Relaxed point defects in Ag2In2TeS3 (C2)

Each is one defect in a periodic cell, named by the atoms that it adds and removes. Nearby atoms may have rearranged, and its site needn't be the most stable one. Unless it was free, the lattice is the bulk crystal's, which may come from another functional.

One interstitial H atom (Ag12HIn12S18Te6, charge +1), loosely relaxed in r2SCAN+rVV10:
49
Lattice="3.7768 -8.8954 5.4311 3.7768 8.8954 5.4311 -5.4583 0 10.8916" pbc="T T T"
S 1.225 -1.662 4.021
S 1.301 4.371 4.077
Ag -0.5 0.052 4.713
Te 3.789 1.509 5.465
Ag 1.549 -2.992 6.199
Ag 1.543 2.973 6.221
S -0.233 1.32 6.898
In 4.398 5.761 7.524
In 4.23 -5.915 7.649
In 4.378 -0.184 7.563
S 2.406 -1.569 8.125
S 2.417 4.4 8.125
S 2.416 -7.477 8.189
In 0.409 -6.128 8.794
In 0.439 -0.201 8.756
In 0.465 5.786 8.765
S -1.382 -1.784 9.413
Ag -3.354 -0.38 9.358
S 5.023 1.312 9.449
S -1.456 4.338 9.407
Ag 3.308 -2.82 10.131
Ag 3.231 2.99 10.061
Te 1.101 -4.4 10.825
Te 1.02 1.478 10.857
Te 1.066 7.418 10.896
Ag 5.328 0.08 11.648
H -3.419 0.745 11.582
Ag -1.109 3.092 11.569
Ag -1.158 -3.026 11.663
S 3.569 -1.594 12.333
S 3.575 4.207 12.279
S -2.911 1.516 12.613
In 1.686 -6.045 12.945
In 1.684 5.663 12.924
In 1.646 -0.156 12.983
S -0.349 -7.363 13.504
S -0.317 -1.579 13.565
S -0.329 4.368 13.609
In -2.25 5.807 14.238
In -2.35 -6.096 14.255
In -2.248 -0.307 14.397
S 2.297 1.306 14.891
Ag 0.597 -2.855 15.557
Ag 0.553 3.009 15.558
Te -1.634 -4.393 16.303
Te -1.636 7.51 16.346
Ag 2.612 0.003 17.078
S 0.825 -1.633 17.776
S 0.806 4.268 17.768

One interstitial H atom (Ag12HIn12S18Te6, charge -1), relaxed in r2SCAN+rVV10:
49
Lattice="3.7768 -8.8954 5.4311 3.7768 8.8954 5.4311 -5.4583 0 10.8916" pbc="T T T"
In 0.648 2.391 2.481
S 1.335 -1.76 4.028
H 0.989 1.358 3.969
S 1.251 4.396 4.015
Ag -0.375 0.116 4.648
Te 3.872 -4.731 5.697
Ag 1.683 -3.117 6.163
Ag 1.576 3.038 6.155
S -0.214 1.351 6.932
In 4.393 -0.182 7.488
In 4.402 5.713 7.562
S 2.105 -7.636 8.004
S 2.398 -1.554 8.071
S 2.412 4.346 8.166
In 0.327 -6.171 8.729
In 0.449 -0.185 8.773
In 0.447 5.733 8.792
S -1.429 -1.68 9.446
S 5.024 1.312 9.375
S -1.476 4.3 9.453
Ag 3.236 -2.847 10.057
Ag -3.2 0.012 10.067
Ag 3.284 2.999 10.139
Te 1.071 -4.509 10.817
Te 1.142 7.466 10.826
Te 1.091 1.43 10.908
Ag 5.189 -0.135 11.457
Ag -1.112 -2.993 11.645
Ag -1.115 3.006 11.618
S -2.81 1.242 12.236
S 3.443 -1.735 12.34
S 3.509 4.306 12.317
In 1.647 -6.102 12.997
In 1.591 -0.235 13.048
In 1.632 5.794 12.956
S -0.318 -7.507 13.569
S -0.323 4.406 13.59
S -0.331 -1.662 13.665
In -2.3 -0.214 14.179
In -2.296 5.779 14.24
In -2.249 -6.126 14.323
S 2.174 1.334 14.895
Ag 0.484 3.106 15.61
Ag 0.408 -3.041 15.669
Te -1.671 1.475 16.286
Te -1.649 7.418 16.361
Ag 2.654 0.004 17.013
S 0.863 -1.626 17.761
S 0.87 4.261 17.841

One interstitial H atom (Ag24HIn24S36Te12, atomic moments summing to 0.7 μB), relaxed in r2SCAN+rVV10:
97
Lattice="1.0477 8.8954 10.8769 -1.0477 8.8954 -10.8769 -13.0119 5.9303 0.0293" pbc="T T T"
S -2.659 10.176 -8.339
S -8.92 13.205 -8.142
In -4.485 11.636 -7.565
In -10.89 14.593 -7.544
S -6.355 10.157 -6.859
S -12.787 13.097 -6.853
H -13.22 16.103 -6.828
Ag -1.45 9.045 -6.328
Ag -8.085 11.868 -6.155
Te -3.622 7.457 -5.483
Te -3.781 13.282 -5.463
Te -10.27 10.297 -5.43
Te -10.303 16.264 -5.418
Ag -5.932 8.843 -4.703
Ag -12.467 11.797 -4.664
Ag -5.998 14.807 -4.712
Ag -12.5 17.84 -4.657
S -7.741 7.222 -3.989
S -1.274 10.192 -3.974
S -7.773 13.148 -3.97
S -1.247 4.239 -3.949
In -3.129 5.744 -3.337
In -9.674 8.645 -3.309
In -3.196 11.639 -3.324
In -9.693 14.59 -3.307
S -5.15 10.24 -2.719
S -11.652 13.193 -2.685
S -5.152 16.185 -2.742
S -11.64 19.165 -2.678
In -0.575 2.742 -2.05
In -7.091 5.711 -2.11
In -0.597 8.667 -2.11
In -7.126 11.616 -2.102
In -0.606 14.612 -2.124
In -7.117 17.569 -2.119
S -2.517 13.157 -1.457
S -2.498 7.21 -1.42
S -9.05 10.185 -1.442
S -9.026 16.12 -1.443
Ag -4.306 3.01 -0.756
Ag -10.777 5.911 -0.75
Ag -4.305 14.813 -0.778
Ag -4.271 8.889 -0.746
Ag -10.887 11.792 -0.697
Ag -10.793 17.782 -0.717
Te -6.517 7.397 -0.007
Te -0.009 10.347 -0.007
Te -6.521 13.301 -0.003
Te -6.497 19.231 -0.007
Te -13.005 22.19 0.023
Te -12.962 10.175 0.193
Ag -2.339 17.656 0.556
Ag -2.155 5.834 0.721
Ag -2.233 11.854 0.734
Ag -8.748 14.808 0.736
Ag -8.735 8.914 0.765
Ag -8.716 20.739 0.755
S -4.041 4.284 1.447
S -10.459 7.187 1.436
S -4.019 10.203 1.445
S -10.521 13.158 1.456
S -4.066 16.066 1.45
S -10.492 19.075 1.467
In -5.943 5.738 2.115
In -5.91 11.673 2.132
In -12.436 14.597 2.131
In -5.944 17.566 2.121
In -12.414 20.506 2.128
In -12.417 8.449 2.38
S -1.398 7.284 2.692
S -7.877 10.28 2.735
S -1.371 13.202 2.718
S -7.897 16.161 2.717
In -3.354 8.678 3.309
In -9.856 11.653 3.335
In -3.304 14.628 3.336
In -9.855 17.545 3.339
S -5.267 7.238 3.994
S -11.766 10.243 4.045
S -5.222 13.186 4.008
S -11.776 16.113 4.005
Ag -0.543 5.968 4.687
Ag -7.049 8.899 4.705
Ag -0.504 11.875 4.72
Ag -7.017 14.832 4.7
Te -2.74 10.352 5.411
Te -9.237 13.32 5.444
Ag -4.958 11.856 6.184
Ag -11.469 14.818 6.191
S -0.232 7.229 6.885
S -6.732 10.196 6.888
In -2.147 8.689 7.521
In -8.638 11.655 7.554
S -4.067 13.258 8.114
S -10.603 16.164 8.166
S -1.506 10.217 9.383
S -7.947 13.146 9.435

Cd in place of one In atom (Ag12CdIn11S18Te6, charge -1), loosely relaxed in r2SCAN+rVV10:
48
Lattice="3.7768 -8.8954 5.4311 3.7768 8.8954 5.4311 -5.4583 0 10.8916" pbc="T T T"
S 1.266 -1.636 3.988
S 1.256 4.306 4.031
Ag -0.509 0.057 4.684
Te 3.781 -4.475 5.44
Te 3.753 1.44 5.421
Ag 1.552 -2.998 6.148
Ag 1.564 3.013 6.178
S -0.21 1.319 6.893
In 4.386 -0.217 7.52
In 4.385 5.758 7.54
Cd 4.381 -6.181 7.576
S 2.342 -7.569 8.143
S 2.403 -1.594 8.128
S 2.432 4.352 8.17
In 0.452 -6.178 8.774
In 0.453 -0.204 8.762
In 0.451 5.724 8.773
S -1.451 -1.663 9.431
S 5.057 1.295 9.391
S -1.446 4.261 9.441
Ag 3.268 -2.929 10.115
Ag -3.203 0.046 10.137
Ag 3.311 2.985 10.132
Te 1.04 -4.474 10.869
Te 1.081 1.459 10.866
Te 1.063 7.385 10.884
Ag -1.177 -2.952 11.636
Ag 5.31 -0.003 11.588
Ag -1.149 2.971 11.646
S 3.538 -1.675 12.328
S -2.889 1.28 12.312
S 3.545 4.261 12.344
In 1.648 -6.129 12.985
In 1.647 -0.201 12.992
In 1.643 5.717 12.997
S -0.319 -7.516 13.583
S -0.296 -1.605 13.606
S -0.33 4.354 13.609
In -2.27 -6.099 14.239
In -2.274 -0.203 14.163
In -2.319 5.716 14.258
S 2.276 1.31 14.876
Ag 0.526 -2.981 15.585
Ag 0.506 2.987 15.581
Te -1.658 7.417 16.317
Ag 2.605 0.002 17.049
S 0.841 -1.672 17.775
S 0.814 4.276 17.761

Cd in place of one In atom (Ag12CdIn11S18Te6, charge +1), relaxed in r2SCAN+rVV10:
48
Lattice="3.7768 -8.8954 5.4311 3.7768 8.8954 5.4311 -5.4583 0 10.8916" pbc="T T T"
Cd 1.238 2.61 2.628
S 1.414 -1.721 3.925
S 1.262 4.463 4.203
Ag -0.247 -0.485 5.204
Te 3.816 7.511 5.506
Te 3.371 -4.987 5.877
Ag 1.464 -2.951 6.115
Ag 1.641 2.954 6.207
S -0.176 1.323 6.912
S 2.48 -6.832 7.35
In 4.294 -0.256 7.464
In 4.362 5.707 7.507
S 2.346 -1.625 8.105
S 2.421 4.337 8.184
In 0.373 -5.983 8.58
In 0.436 -0.204 8.807
In 0.445 5.698 8.774
S 4.937 1.245 9.331
S -1.471 4.21 9.412
S -1.477 -1.654 9.451
Ag -3.213 0.059 10.081
Ag 3.214 2.911 10.118
Ag 3.167 -2.816 10.161
Te 1.068 -4.523 10.803
Te 0.948 7.504 10.815
Te 1.033 1.42 10.925
Ag 5.261 0.02 11.548
Ag -1.14 -3.006 11.575
Ag -1.112 3.06 11.667
S 3.355 4.398 12.203
S -2.705 1.171 12.291
S 3.597 -1.639 12.352
In 1.618 -6.169 12.933
In 1.651 -0.254 13.009
In 1.509 5.86 12.975
S -0.367 -7.504 13.591
S -0.213 -1.788 13.641
S -0.363 4.4 13.663
In -2.382 -6.197 14.215
In -2.1 -0.297 14.174
In -2.286 5.817 14.341
S 2.376 1.345 14.798
Ag 0.615 3.006 15.581
Ag 0.742 -2.929 15.672
Te -1.624 1.443 16.257
Ag 2.469 0.089 17.05
S 0.788 -1.697 17.788
S 0.848 4.27 17.805

Cd in place of one In atom (Ag12CdIn11S18Te6, atomic moments summing to 0.7 μB), relaxed in r2SCAN+rVV10:
48
Lattice="3.7768 -8.8954 5.4311 3.7768 8.8954 5.4311 -5.4583 0 10.8916" pbc="T T T"
S 1.261 -1.625 3.973
S 1.274 4.303 4.037
Ag -0.541 0.033 4.695
Te 3.763 1.446 5.427
Te 3.769 -4.474 5.46
Ag 1.588 -2.91 6.133
Ag 1.574 3.009 6.18
S -0.202 1.314 6.899
In 4.388 -0.201 7.543
In 4.382 5.729 7.544
Cd 4.44 -6.189 7.581
S 2.388 -7.558 8.152
S 2.418 -1.599 8.154
S 2.412 4.345 8.183
In 0.473 -6.17 8.76
In 0.441 -0.221 8.765
In 0.437 5.731 8.779
S -1.453 -1.685 9.445
S 5.051 1.293 9.436
S -1.483 4.274 9.459
Ag 3.266 -2.973 10.123
Ag 3.307 2.988 10.139
Ag -3.203 0.004 10.156
Te 1.042 -4.488 10.883
Te 1.093 1.447 10.863
Te 1.045 7.389 10.897
Ag 5.332 -0.009 11.643
Ag -1.102 2.967 11.62
Ag -1.164 -2.969 11.651
S 3.549 -1.678 12.313
S -2.839 1.279 12.293
S 3.602 4.284 12.324
In 1.646 -6.147 13.001
In 1.662 -0.205 13.001
In 1.665 5.701 12.993
S -0.323 -7.525 13.621
S -0.282 -1.613 13.613
S -0.318 4.345 13.603
In -2.284 -6.111 14.242
In -2.257 -0.202 14.17
In -2.301 5.722 14.25
S 2.301 1.317 14.871
Ag 0.504 -2.975 15.619
Ag 0.516 2.977 15.574
Te -1.659 7.407 16.334
Ag 2.612 0.031 17.063
S 0.848 -1.653 17.775
S 0.822 4.262 17.765

One S vacancy (Ag12In12S17Te6, charge +2), relaxed in r2SCAN+rVV10:
47
Lattice="3.7768 -8.8954 5.4311 3.7768 8.8954 5.4311 -5.4583 0 10.8916" pbc="T T T"
S 1.155 -1.829 4.171
S 1.42 4.329 4.191
Ag -0.463 0.092 4.667
Ag 1.8 -3.282 6.28
Ag 1.559 2.796 6.262
S -0.28 1.263 6.919
In 4.377 5.71 7.559
In 4.365 -0.105 7.654
In 3.688 -5.334 7.878
S 2.423 -1.579 8.123
S 2.385 4.336 8.087
S 2.443 -7.406 8.18
In 0.48 5.806 8.644
In 0.299 -6.263 8.814
In 0.43 -0.243 8.769
S -1.392 -1.814 9.399
Ag -3.316 -0.347 9.366
S 4.943 1.38 9.536
Ag 3.323 -2.917 10.088
Ag 3.01 2.953 10.108
Te 1.104 -4.493 10.774
Te 1.115 7.387 10.818
Te 0.806 1.453 10.899
Ag -0.828 3.643 11.426
Ag -1.25 -3.24 11.501
Ag 5.392 0.087 11.66
S 3.576 -1.559 12.23
S 3.605 4.136 12.293
In 1.642 -6.101 12.944
In 1.62 -0.197 12.929
In 1.737 5.665 12.884
S -0.334 -1.722 13.366
S -0.399 -7.418 13.46
S -0.294 4.397 13.662
In -2.376 -6.158 14.269
In -2.194 5.866 14.334
S 2.244 -4.421 14.701
In -2.042 -0.957 14.893
S 2.215 1.181 14.911
Ag 0.664 -2.531 15.529
Ag 0.531 2.933 15.552
Te -1.315 -4.493 16.237
Te -1.688 1.368 16.256
Te -1.539 7.564 16.447
Ag 2.636 -0.146 17.066
S 0.732 4.168 17.778
S 0.776 -1.628 17.869

One S vacancy (Ag12In12S17Te6), relaxed in r2SCAN+rVV10:
47
Lattice="3.7768 -8.8954 5.4311 3.7768 8.8954 5.4311 -5.4583 0 10.8916" pbc="T T T"
S 1.154 4.189 3.929
S 1.123 -1.491 4.001
Ag -0.816 0.384 4.034
Te 3.648 7.422 5.48
Te 3.758 -4.625 5.606
Ag 1.581 -2.92 6.098
Ag 1.551 2.986 6.143
S -0.273 1.27 6.722
In 4.4 -0.16 7.635
In 4.367 5.757 7.583
In 4.116 -6.523 7.676
S 2.412 -1.572 8.154
S 2.411 4.317 8.158
In 0.707 -6.526 8.634
In 0.427 -0.158 8.672
In 0.457 5.761 8.729
S -1.468 -1.632 9.414
S -1.463 4.31 9.392
S 5.104 1.26 9.589
Ag 3.233 -2.928 10.21
Ag -3.291 -0.017 10.176
Ag 3.278 2.971 10.165
Te 1.048 -4.629 10.703
Te 1.189 7.426 10.828
Te 0.988 1.461 10.859
Ag -1.092 -3.014 11.546
Ag -1.215 3.015 11.66
S 3.7 -1.495 12.306
Ag 5.645 0.378 12.279
S -2.96 1.293 12.366
S 3.668 4.186 12.378
In 1.661 -6.12 12.937
In 1.623 -0.229 12.966
In 1.765 5.69 12.977
S -0.315 -7.497 13.602
S -0.319 -1.678 13.601
S -0.317 4.43 13.599
In -2.258 -0.227 14.238
In -2.397 5.692 14.224
In -2.295 -6.123 14.264
S 2.325 1.289 14.838
Ag 0.582 3.016 15.539
Ag 0.451 -3.02 15.658
Te -1.625 1.464 16.344
Ag 2.671 -0.022 17.029
S 0.836 -1.632 17.785
S 0.829 4.307 17.809

One S vacancy (Ag12In12S17Te6, charge -2), relaxed in r2SCAN+rVV10:
47
Lattice="3.7768 -8.8954 5.4311 3.7768 8.8954 5.4311 -5.4583 0 10.8916" pbc="T T T"
In 0.454 2.18 2.664
S 1.319 -1.678 4.031
S 1.28 4.384 3.974
Ag -0.372 0.292 4.436
Te 3.671 7.558 5.55
Te 3.825 -4.828 5.793
Ag 1.552 3.059 6.118
Ag 1.707 -3.065 6.158
S -0.214 1.343 6.879
In 4.372 -0.137 7.526
In 4.39 5.77 7.557
S 2.41 -1.541 8.143
S 2.413 4.363 8.147
In 0.441 5.774 8.745
In 0.456 -0.133 8.773
S -1.474 -1.579 9.44
S 5.041 1.336 9.422
S -1.472 4.31 9.395
Ag 3.09 -3.073 10.126
Ag -3.262 0.091 10.179
Ag 3.276 3.057 10.173
Te 0.974 -4.836 10.505
Te 1.18 7.556 10.747
Te 1.075 1.45 10.938
Ag -0.999 -3.112 11.456
Ag -1.114 3.08 11.666
Ag 5.206 0.26 11.849
S 3.502 -1.692 12.262
S 3.546 4.365 12.33
S -2.795 1.311 12.357
In 1.635 -6.048 12.877
In 1.711 5.865 12.914
In 1.577 -0.295 13.056
S -0.314 -7.45 13.597
S -0.316 -1.814 13.597
In 4.391 2.156 13.628
S -0.314 4.568 13.597
In -2.205 -0.289 14.135
In -2.267 -6.052 14.316
In -2.337 5.873 14.281
S 2.177 1.301 14.832
Ag 0.496 3.068 15.518
Ag 0.361 -3.117 15.743
Te -1.704 1.452 16.253
Ag 2.655 0.077 17.01
S 0.847 -1.577 17.751
S 0.839 4.302 17.795

One S vacancy (Ag12In12S17Te6, charge -1, atomic moments summing to 0.7 μB), relaxed in r2SCAN+rVV10:
47
Lattice="3.7768 -8.8954 5.4311 3.7768 8.8954 5.4311 -5.4583 0 10.8916" pbc="T T T"
S 1.187 -1.556 4.012
Ag -0.739 0.383 4.034
S 1.223 4.281 3.963
Te 3.657 7.473 5.528
Te 3.786 -4.703 5.696
Ag 1.619 -2.969 6.107
Ag 1.527 3.002 6.146
S -0.274 1.275 6.745
In 4.392 -0.152 7.62
In 4.378 5.755 7.584
In 4.233 -6.601 7.828
S 2.409 -1.567 8.152
S 2.411 4.327 8.158
In 0.598 -6.611 8.486
In 0.431 -0.147 8.687
In 0.446 5.759 8.731
S -1.468 -1.612 9.424
S -1.47 4.302 9.381
S 5.102 1.265 9.563
Ag 3.193 -2.967 10.199
Ag -3.288 0.01 10.178
Ag 3.301 2.988 10.16
Te 1.022 -4.705 10.616
Te 1.187 7.477 10.78
Te 1.035 1.448 10.872
Ag -1.058 -3.057 11.515
Ag -1.141 3.057 11.649
S 3.633 -1.563 12.299
Ag 5.563 0.372 12.269
S -2.828 1.293 12.349
S 3.596 4.266 12.347
In 1.649 -6.102 12.902
In 1.737 5.771 12.946
In 1.6 -0.261 12.998
S -0.316 -7.482 13.602
S -0.319 -1.741 13.603
S -0.318 4.495 13.601
In -2.236 -0.259 14.206
In -2.284 -6.104 14.3
In -2.369 5.777 14.257
S 2.196 1.288 14.854
Ag 0.508 3.054 15.55
Ag 0.417 -3.064 15.693
Te -1.672 1.449 16.331
Ag 2.673 0.004 17.024
S 0.838 -1.61 17.775
S 0.834 4.299 17.82

One S vacancy (Ag12In12S17Te6, charge +1, atomic moments summing to 0.7 μB), loosely relaxed in r2SCAN+rVV10:
47
Lattice="3.7768 -8.8954 5.4311 3.7768 8.8954 5.4311 -5.4583 0 10.8916" pbc="T T T"
S 1.122 -1.85 4.158
S 1.499 4.328 4.179
Ag -0.435 0.122 4.606
Ag 1.572 2.814 6.204
Ag 1.73 -3.217 6.305
S -0.264 1.272 6.887
In 4.386 5.712 7.541
In 4.4 -0.049 7.639
In 3.336 -4.996 8.037
S 2.408 4.319 8.068
S 2.469 -7.39 8.152
S 2.462 -1.533 8.175
In 0.523 5.81 8.627
In 0.318 -6.343 8.807
In 0.447 -0.213 8.751
Ag -3.296 -0.32 9.335
S -1.372 -1.793 9.378
S 5.018 1.438 9.5
Ag 3.063 2.961 10.098
Ag 3.348 -2.931 10.162
Te 1.059 -4.5 10.76
Te 1.157 7.378 10.809
Te 0.828 1.483 10.88
Ag -1.279 -3.19 11.519
Ag -0.841 3.656 11.45
Ag 5.433 0.141 11.626
S 3.625 -1.526 12.237
S 3.584 4.112 12.315
In 1.654 -6.098 12.91
In 1.62 -0.204 12.898
In 1.733 5.653 12.889
S -0.283 -1.732 13.336
S -0.39 -7.411 13.411
S -0.302 4.419 13.677
In -2.317 -6.055 14.21
In -2.192 5.905 14.392
S 2.312 -4.451 14.678
S 2.187 1.168 14.894
In -1.934 -1.351 15.116
Ag 0.765 -2.576 15.521
Ag 0.389 2.823 15.515
Te -1.313 -4.417 16.191
Te -1.779 1.205 16.167
Te -1.476 7.617 16.471
Ag 2.658 -0.18 17.02
S 0.701 4.161 17.674
S 0.798 -1.616 17.889

One In vacancy (Ag16In15S24Te8), relaxed in r2SCAN+rVV10:
63
Lattice="-5.4583 0 10.8916 2.7291 -11.8606 -5.4458 18.4701 -23.7211 -10.9209" pbc="T T T"
S 19.897 -33.794 -14.135
S 15.934 -28.31 -12.341
Ag 14.164 -26.58 -11.689
Ag 16.224 -29.766 -10.226
Ag 16.196 -23.792 -10.213
S 14.45 -25.394 -9.422
In 12.541 -23.91 -8.774
S 17.072 -28.305 -8.224
S 10.585 -19.403 -8.121
In 15.088 -20.861 -7.717
In 15.143 -26.884 -7.521
In 8.537 -18.105 -7.459
S 13.274 -22.376 -6.923
S 13.325 -28.432 -6.767
Ag 11.521 -26.751 -6.161
Ag 11.525 -20.668 -6.051
Te 9.247 -22.244 -5.521
Te 9.319 -16.372 -5.419
Ag 13.807 -29.933 -4.74
Ag 13.65 -23.733 -4.707
Ag 7.081 -14.871 -4.704
S 11.785 -25.353 -4.027
S 5.198 -16.444 -3.987
S 5.12 -10.545 -3.948
S 11.791 -19.498 -3.751
In 9.81 -23.939 -3.43
In 9.848 -18.007 -3.255
S 14.387 -28.264 -2.805
S 7.812 -19.377 -2.775
S 7.915 -13.508 -2.688
In 12.415 -26.897 -2.152
In 5.926 -12.055 -2.241
In 5.843 -18.002 -2.127
In 12.373 -21.031 -1.819
S 10.357 -22.466 -1.483
S 3.931 -13.412 -1.466
S 3.899 -7.632 -1.515
Ag 2.368 -11.368 -1.138
Ag 8.632 -20.728 -0.775
Ag 2.352 -5.862 -0.76
Te 0.045 -7.428 -0.062
Te 6.443 -22.278 -0.026
Te 6.45 -16.287 -0.046
Te 0.035 -1.477 -0.026
Ag 4.136 -14.872 0.637
Ag 4.256 -8.863 0.608
S 8.912 -19.33 1.358
S 2.452 -10.519 1.386
S 2.431 -16.561 1.503
In 6.995 -17.922 2.111
In 0.53 -9.078 2.111
In 0.558 -3.118 2.138
S 5.1 -13.472 2.62
S -1.392 -10.482 2.811
In 3.158 -12.052 3.248
S 1.286 -13.54 3.986
S 1.192 -7.597 4.042
Ag -0.351 -5.698 4.692
Ag -0.36 -11.802 4.83
Te -2.527 -1.376 5.355
Ag 1.452 -8.985 6.285
Te -2.872 -8.288 6.342
In -2.146 -3.107 7.51
